Relaxed surfaces of Ni4Ge3Ga (P21/m)

Miller indices refer to the conventional cell with roughly a = 5.3 Å, b = 3.4 Å, c = 11.6 Å, beta = 90.1°. A slab's termination, or an adsorbate's site, needn't be the most stable one. Unless it was free, the lattice is the bulk crystal's, which may come from another functional.

A (012) slab (6 Ga, 18 Ge and 24 Ni atoms), relaxed in r2SCAN:
48
Lattice="5.3939 0 0 -0.0312 13.5162 0 0 0 21.7331" pbc="T T F"
Ge 0.975 0.722 7.108
Ge 0.955 7.502 7.108
Ge 1.753 4.091 7.196
Ga 1.659 10.899 7.261
Ni 0.039 5.474 7.919
Ni 2.668 8.832 7.876
Ni 5.342 12.295 7.949
Ni 2.645 2.078 7.959
Ni 2.587 6.12 8.098
Ni 0.011 9.452 8.073
Ni 0.118 2.731 8.186
Ni 2.6 12.915 8.183
Ge 4.322 7.471 8.78
Ge 3.724 10.863 8.799
Ge 4.349 0.791 8.865
Ga 3.761 4.119 8.911
Ge 1.047 5.95 9.947
Ga 1.605 9.296 9.924
Ge 1.677 2.582 10.015
Ge 1.017 12.704 9.966
Ni 2.74 7.308 10.684
Ni 5.32 10.724 10.719
Ni 2.712 0.574 10.79
Ni 0.013 3.989 10.797
Ni 5.349 7.88 10.936
Ni 2.651 11.295 10.943
Ni 0.043 1.145 11.014
Ni 2.623 4.561 11.049
Ge 3.686 9.287 11.718
Ga 3.758 2.573 11.809
Ge 4.316 5.919 11.786
Ge 4.315 12.682 11.767
Ga 1.601 7.75 12.822
Ge 1.639 1.006 12.934
Ge 1.013 11.078 12.868
Ge 1.041 4.398 12.953
Ni 5.244 9.138 13.547
Ni 2.732 12.47 13.55
Ni 2.775 5.749 13.635
Ni 5.352 2.417 13.66
Ni 5.324 6.395 13.814
Ni 2.718 9.791 13.774
Ni -0.01 13.09 13.785
Ni 2.695 3.037 13.857
Ga 3.703 0.97 14.473
Ge 3.61 7.778 14.537
Ge 4.407 4.367 14.625
Ge 4.388 11.147 14.625

A (012) slab with H added as an adsorbate (12 Ga, 36 Ge, 1 H and 48 Ni atoms), relaxed in r2SCAN with the first 48 atoms held:
97
Lattice="10.7878 0 0 -0.0312 13.5162 0 0 0 21.7331" pbc="T T F"
Ge 0.975 0.722 5.858
Ge 6.368 0.722 5.858
Ge 1.753 4.091 5.946
Ge 7.147 4.091 5.946
Ge 0.955 7.502 5.858
Ge 6.349 7.502 5.858
Ga 1.659 10.899 6.011
Ga 7.053 10.899 6.011
Ni 2.668 8.832 6.626
Ni 8.062 8.832 6.626
Ni 2.645 2.078 6.709
Ni 8.039 2.078 6.709
Ni 0.039 5.474 6.669
Ni 5.433 5.474 6.669
Ni 5.342 12.295 6.699
Ni 10.736 12.295 6.699
Ni 2.587 6.12 6.848
Ni 7.981 6.12 6.848
Ni 0.011 9.452 6.823
Ni 5.405 9.452 6.823
Ni 0.118 2.731 6.936
Ni 5.512 2.731 6.936
Ni 2.6 12.915 6.933
Ni 7.993 12.915 6.933
Ge 4.322 7.471 7.53
Ge 9.716 7.471 7.53
Ge 3.724 10.863 7.549
Ge 9.117 10.863 7.549
Ge 4.349 0.791 7.615
Ge 9.743 0.791 7.615
Ga 3.761 4.119 7.661
Ga 9.155 4.119 7.661
Ge 1.047 5.95 8.697
Ge 6.44 5.95 8.697
Ga 1.605 9.296 8.674
Ga 6.999 9.296 8.674
Ge 1.017 12.704 8.716
Ge 6.41 12.704 8.716
Ge 1.677 2.582 8.765
Ge 7.071 2.582 8.765
Ni 2.74 7.308 9.434
Ni 8.134 7.308 9.434
Ni 2.712 0.574 9.54
Ni 8.106 0.574 9.54
Ni 0.013 3.989 9.547
Ni 5.407 3.989 9.547
Ni 5.32 10.724 9.469
Ni 10.714 10.724 9.469
Ni 5.352 7.882 9.67
Ni 10.752 7.878 9.698
Ni 2.654 11.296 9.697
Ni 8.038 11.29 9.7
Ni 0.043 1.144 9.767
Ni 5.437 1.145 9.762
Ni 2.625 4.563 9.797
Ni 8.013 4.563 9.798
Ge 4.319 5.924 10.532
Ge 9.71 5.921 10.535
Ge 3.694 9.291 10.45
Ge 9.078 9.281 10.468
Ge 4.318 12.684 10.52
Ge 9.706 12.677 10.518
Ga 3.759 2.575 10.56
Ga 9.15 2.575 10.558
Ga 1.637 7.739 11.615
Ga 6.974 7.752 11.581
Ge 1.005 11.085 11.613
Ge 6.403 11.055 11.625
Ge 1.643 1.009 11.689
Ge 7.027 1.002 11.685
Ge 1.041 4.396 11.7
Ge 6.427 4.413 11.706
Ni 5.21 9.133 12.329
Ni 10.647 9.133 12.282
Ni 2.737 12.469 12.298
Ni 8.12 12.463 12.298
Ni 5.353 2.425 12.415
Ni 10.74 2.417 12.403
Ni 2.78 5.737 12.377
Ni 8.173 5.753 12.377
Ni 2.71 9.795 12.482
Ni 8.119 9.787 12.529
Ni -0.011 13.092 12.532
Ni 5.385 13.074 12.542
Ni 2.695 3.033 12.61
Ni 8.08 3.04 12.602
Ni 5.307 6.386 12.577
Ni 10.722 6.391 12.561
Ga 3.711 0.969 13.219
Ga 9.093 0.969 13.215
Ge 9.01 7.778 13.278
Ge 4.398 4.376 13.376
Ge 9.797 4.366 13.374
Ge 3.603 7.763 13.392
Ge 4.378 11.122 13.361
Ge 9.783 11.146 13.377
H 3.176 7.864 14.872

A (012) slab with H added as an adsorbate (12 Ga, 36 Ge, 1 H and 48 Ni atoms), relaxed in r2SCAN with the first 48 atoms held:
97
Lattice="10.7878 0 0 -0.0312 13.5162 0 0 0 21.7331" pbc="T T F"
Ge 0.975 0.722 5.858
Ge 6.368 0.722 5.858
Ge 1.753 4.091 5.946
Ge 7.147 4.091 5.946
Ge 0.955 7.502 5.858
Ge 6.349 7.502 5.858
Ga 1.659 10.899 6.011
Ga 7.053 10.899 6.011
Ni 2.668 8.832 6.626
Ni 8.062 8.832 6.626
Ni 2.645 2.078 6.709
Ni 8.039 2.078 6.709
Ni 0.039 5.474 6.669
Ni 5.433 5.474 6.669
Ni 5.342 12.295 6.699
Ni 10.736 12.295 6.699
Ni 2.587 6.12 6.848
Ni 7.981 6.12 6.848
Ni 0.011 9.452 6.823
Ni 5.405 9.452 6.823
Ni 0.118 2.731 6.936
Ni 5.512 2.731 6.936
Ni 2.6 12.915 6.933
Ni 7.993 12.915 6.933
Ge 4.322 7.471 7.53
Ge 9.716 7.471 7.53
Ge 3.724 10.863 7.549
Ge 9.117 10.863 7.549
Ge 4.349 0.791 7.615
Ge 9.743 0.791 7.615
Ga 3.761 4.119 7.661
Ga 9.155 4.119 7.661
Ge 1.047 5.95 8.697
Ge 6.44 5.95 8.697
Ga 1.605 9.296 8.674
Ga 6.999 9.296 8.674
Ge 1.017 12.704 8.716
Ge 6.41 12.704 8.716
Ge 1.677 2.582 8.765
Ge 7.071 2.582 8.765
Ni 2.74 7.308 9.434
Ni 8.134 7.308 9.434
Ni 2.712 0.574 9.54
Ni 8.106 0.574 9.54
Ni 0.013 3.989 9.547
Ni 5.407 3.989 9.547
Ni 5.32 10.724 9.469
Ni 10.714 10.724 9.469
Ni 5.352 7.87 9.699
Ni 10.742 7.883 9.687
Ni 2.652 11.293 9.7
Ni 8.045 11.296 9.694
Ni 0.042 1.147 9.769
Ni 5.437 1.144 9.766
Ni 2.616 4.563 9.817
Ni 8.026 4.57 9.808
Ge 3.7 9.289 10.465
Ge 9.076 9.285 10.465
Ge 4.319 12.679 10.522
Ge 9.71 12.681 10.519
Ga 3.759 2.575 10.566
Ga 9.15 2.575 10.566
Ge 4.291 5.924 10.572
Ge 9.733 5.927 10.565
Ga 1.604 7.79 11.535
Ga 7.005 7.71 11.593
Ge 1.011 11.086 11.623
Ge 6.42 11.062 11.619
Ge 1.643 0.983 11.687
Ge 7.027 1.008 11.687
Ge 1.038 4.318 11.666
Ge 6.434 4.415 11.714
Ni 5.263 9.129 12.281
Ni 10.639 9.147 12.297
Ni 2.747 12.452 12.309
Ni 8.124 12.463 12.301
Ni 5.345 2.429 12.418
Ni 10.737 2.38 12.427
Ni 8.22 5.722 12.391
Ni 2.65 5.78 12.522
Ni 2.72 9.793 12.52
Ni 8.126 9.765 12.531
Ni -0.02 13.083 12.545
Ni 5.395 13.072 12.538
Ni 2.696 3.01 12.626
Ni 8.076 3.025 12.614
Ni 5.281 6.403 12.587
Ni 0.019 6.328 12.663
Ga 3.719 0.953 13.224
Ga 9.079 0.953 13.241
Ge 9.052 7.749 13.281
Ge 3.63 7.826 13.332
Ge 9.803 4.317 13.404
Ge 4.382 4.375 13.375
Ge 4.404 11.13 13.391
Ge 9.772 11.145 13.389
H 1.413 6.22 13.486

A (012) slab with H added as an adsorbate (12 Ga, 36 Ge, 1 H and 48 Ni atoms), relaxed in r2SCAN with the first 48 atoms held:
97
Lattice="10.7878 0 0 -0.0312 13.5162 0 0 0 21.7331" pbc="T T F"
Ge 0.975 0.722 5.858
Ge 6.368 0.722 5.858
Ge 1.753 4.091 5.946
Ge 7.147 4.091 5.946
Ge 0.955 7.502 5.858
Ge 6.349 7.502 5.858
Ga 1.659 10.899 6.011
Ga 7.053 10.899 6.011
Ni 2.668 8.832 6.626
Ni 8.062 8.832 6.626
Ni 2.645 2.078 6.709
Ni 8.039 2.078 6.709
Ni 0.039 5.474 6.669
Ni 5.433 5.474 6.669
Ni 5.342 12.295 6.699
Ni 10.736 12.295 6.699
Ni 2.587 6.12 6.848
Ni 7.981 6.12 6.848
Ni 0.011 9.452 6.823
Ni 5.405 9.452 6.823
Ni 0.118 2.731 6.936
Ni 5.512 2.731 6.936
Ni 2.6 12.915 6.933
Ni 7.993 12.915 6.933
Ge 4.322 7.471 7.53
Ge 9.716 7.471 7.53
Ge 3.724 10.863 7.549
Ge 9.117 10.863 7.549
Ge 4.349 0.791 7.615
Ge 9.743 0.791 7.615
Ga 3.761 4.119 7.661
Ga 9.155 4.119 7.661
Ge 1.047 5.95 8.697
Ge 6.44 5.95 8.697
Ga 1.605 9.296 8.674
Ga 6.999 9.296 8.674
Ge 1.017 12.704 8.716
Ge 6.41 12.704 8.716
Ge 1.677 2.582 8.765
Ge 7.071 2.582 8.765
Ni 2.74 7.308 9.434
Ni 8.134 7.308 9.434
Ni 2.712 0.574 9.54
Ni 8.106 0.574 9.54
Ni 0.013 3.989 9.547
Ni 5.407 3.989 9.547
Ni 5.32 10.724 9.469
Ni 10.714 10.724 9.469
Ni 5.345 7.883 9.684
Ni 10.746 7.882 9.686
Ni 2.656 11.301 9.698
Ni 8.043 11.296 9.7
Ni 0.045 1.147 9.76
Ni 5.422 1.158 9.757
Ni 2.62 4.57 9.791
Ni 8.02 4.567 9.79
Ge 4.312 5.919 10.546
Ge 9.715 5.919 10.529
Ge 3.683 9.289 10.467
Ge 9.078 9.286 10.461
Ge 4.315 12.696 10.532
Ge 9.713 12.683 10.516
Ga 3.731 2.581 10.624
Ga 9.148 2.574 10.554
Ga 1.61 7.731 11.578
Ga 6.985 7.752 11.574
Ge 1.032 11.084 11.623
Ge 6.395 11.105 11.634
Ge 1.655 1.006 11.652
Ge 7.031 0.982 11.671
Ge 1.061 4.389 11.704
Ge 6.438 4.387 11.693
Ni 10.644 9.139 12.282
Ni 5.242 9.151 12.297
Ni 2.728 12.504 12.336
Ni 8.139 12.468 12.301
Ni 5.377 2.401 12.36
Ni 10.744 2.416 12.393
Ni 2.786 5.732 12.426
Ni 8.166 5.751 12.368
Ni 2.718 9.779 12.532
Ni 8.11 9.802 12.514
Ni 0.005 13.093 12.527
Ni 8.092 3.028 12.603
Ni 5.327 6.371 12.573
Ni 10.715 6.389 12.561
Ni 5.337 13.126 12.574
Ni 2.63 3.008 12.74
Ga 9.105 0.967 13.208
Ge 3.626 7.77 13.284
Ge 9.003 7.784 13.267
Ga 3.698 1.029 13.367
Ge 4.418 4.317 13.394
Ge 9.796 4.367 13.358
Ge 9.793 11.146 13.365
Ge 4.373 11.155 13.364
H 2.585 2.215 14.142

A (012) slab with CO added as an adsorbate (1 C, 12 Ga, 36 Ge, 48 Ni and 1 O atoms), relaxed in r2SCAN with the first 48 atoms held:
98
Lattice="10.7878 0 0 -0.0312 13.5162 0 0 0 21.7331" pbc="T T F"
Ge 0.975 0.722 5.858
Ge 6.368 0.722 5.858
Ge 1.753 4.091 5.946
Ge 7.147 4.091 5.946
Ge 0.955 7.502 5.858
Ge 6.349 7.502 5.858
Ga 1.659 10.899 6.011
Ga 7.053 10.899 6.011
Ni 2.668 8.832 6.626
Ni 8.062 8.832 6.626
Ni 2.645 2.078 6.709
Ni 8.039 2.078 6.709
Ni 0.039 5.474 6.669
Ni 5.433 5.474 6.669
Ni 5.342 12.295 6.699
Ni 10.736 12.295 6.699
Ni 2.587 6.12 6.848
Ni 7.981 6.12 6.848
Ni 0.011 9.452 6.823
Ni 5.405 9.452 6.823
Ni 0.118 2.731 6.936
Ni 5.512 2.731 6.936
Ni 2.6 12.915 6.933
Ni 7.993 12.915 6.933
Ge 4.322 7.471 7.53
Ge 9.716 7.471 7.53
Ge 3.724 10.863 7.549
Ge 9.117 10.863 7.549
Ge 4.349 0.791 7.615
Ge 9.743 0.791 7.615
Ga 3.761 4.119 7.661
Ga 9.155 4.119 7.661
Ge 1.047 5.95 8.697
Ge 6.44 5.95 8.697
Ga 1.605 9.296 8.674
Ga 6.999 9.296 8.674
Ge 1.017 12.704 8.716
Ge 6.41 12.704 8.716
Ge 1.677 2.582 8.765
Ge 7.071 2.582 8.765
Ni 2.74 7.308 9.434
Ni 8.134 7.308 9.434
Ni 2.712 0.574 9.54
Ni 8.106 0.574 9.54
Ni 0.013 3.989 9.547
Ni 5.407 3.989 9.547
Ni 5.32 10.724 9.469
Ni 10.714 10.724 9.469
Ni 5.349 7.883 9.682
Ni 10.748 7.881 9.684
Ni 2.654 11.297 9.697
Ni 8.046 11.293 9.693
Ni 0.047 1.145 9.764
Ni 5.408 1.169 9.774
Ni 2.626 4.577 9.77
Ni 8.02 4.563 9.795
Ge 4.318 5.92 10.535
Ge 9.717 5.921 10.526
Ge 3.685 9.286 10.467
Ge 9.083 9.285 10.466
Ge 4.322 12.687 10.517
Ge 9.712 12.679 10.516
Ga 9.15 2.571 10.556
Ga 3.714 2.61 10.663
Ga 1.615 7.737 11.576
Ga 7.002 7.757 11.57
Ge 1.022 11.076 11.623
Ge 6.415 11.059 11.617
Ge 1.651 0.986 11.665
Ge 7.03 1.003 11.676
Ge 1.086 4.374 11.68
Ge 6.44 4.4 11.678
Ni 5.24 9.127 12.292
Ni 10.648 9.133 12.291
Ni 2.749 12.463 12.307
Ni 8.128 12.465 12.295
Ni 5.364 2.428 12.406
Ni 10.75 2.405 12.392
Ni 2.804 5.728 12.391
Ni 8.17 5.753 12.363
Ni 2.721 9.779 12.528
Ni 8.128 9.79 12.527
Ni -0.009 13.089 12.53
Ni 5.41 13.058 12.538
Ni 8.085 3.035 12.603
Ni 5.333 6.398 12.555
Ni 10.729 6.385 12.552
Ni 2.649 3.004 12.92
Ga 3.761 0.938 13.228
Ga 9.094 0.966 13.215
Ge 9.797 4.375 13.327
Ge 3.616 7.765 13.303
Ge 9.017 7.773 13.279
Ge 4.507 4.381 13.446
Ge 4.397 11.124 13.38
Ge 9.789 11.148 13.379
C 2.033 2.965 14.577
O 1.642 2.935 15.653
